Relaxed crystal structures

LaOTeSe2 (P4/nmm), relaxed in r2SCAN+rVV10:
{"group": "P4/nmm", "origin": 2, "cell": {"a": 4.134, "c": 13.802}, "sites": [["La", "2c", 0.25, 0.25, 0.0883], ["O", "2a", 0.75, 0.25, 0], ["Te", "2c", 0.25, 0.25, 0.6216], ["Se", "2c", 0.25, 0.25, 0.3878], ["Se", "2c", 0.25, 0.25, 0.8058]]}

Ag4TeSe5 (P1), relaxed in r2SCAN+rVV10:
{"group": "P1", "cell": {"a": 6.814, "b": 6.959, "c": 5.951, "alpha": 81.16, "beta": 100.3, "gamma": 121.4}, "sites": [["Te", "1a", 0, 0, 0.192], ["Se", "1a", 0.3231, 0.1007, -0.1438], ["Se", "1a", -0.0238, 0.3652, 0.1428], ["Se", "1a", 0.6397, 0.7098, -0.0495], ["Se", "1a", 0.6007, 0.1428, 0.597], ["Se", "1a", 0.3467, 0.7923, 0.4107], ["Ag", "1a", 0.5933, 0.3787, 0.2304], ["Ag", "1a", 0.1564, 0.6327, 0.797], ["Ag", "1a", 0.2602, 0.3763, 0.5515], ["Ag", "1a", 0.775, 0.7151, 0.5665]]}

HgTeSe2 (P21/c), relaxed in r2SCAN+rVV10:
{"group": "P2_1/c", "cell": {"a": 5.735, "b": 6.179, "c": 13.171, "beta": 96.91}, "sites": [["Hg", "4e", 0.7639, 1.0152, 0.2226], ["Te", "4e", 0.7523, 0.2594, 0.4799], ["Se", "4e", 1.0749, 0.13, 0.3665], ["Se", "4e", 0.6352, 0.6011, 0.3726]]}
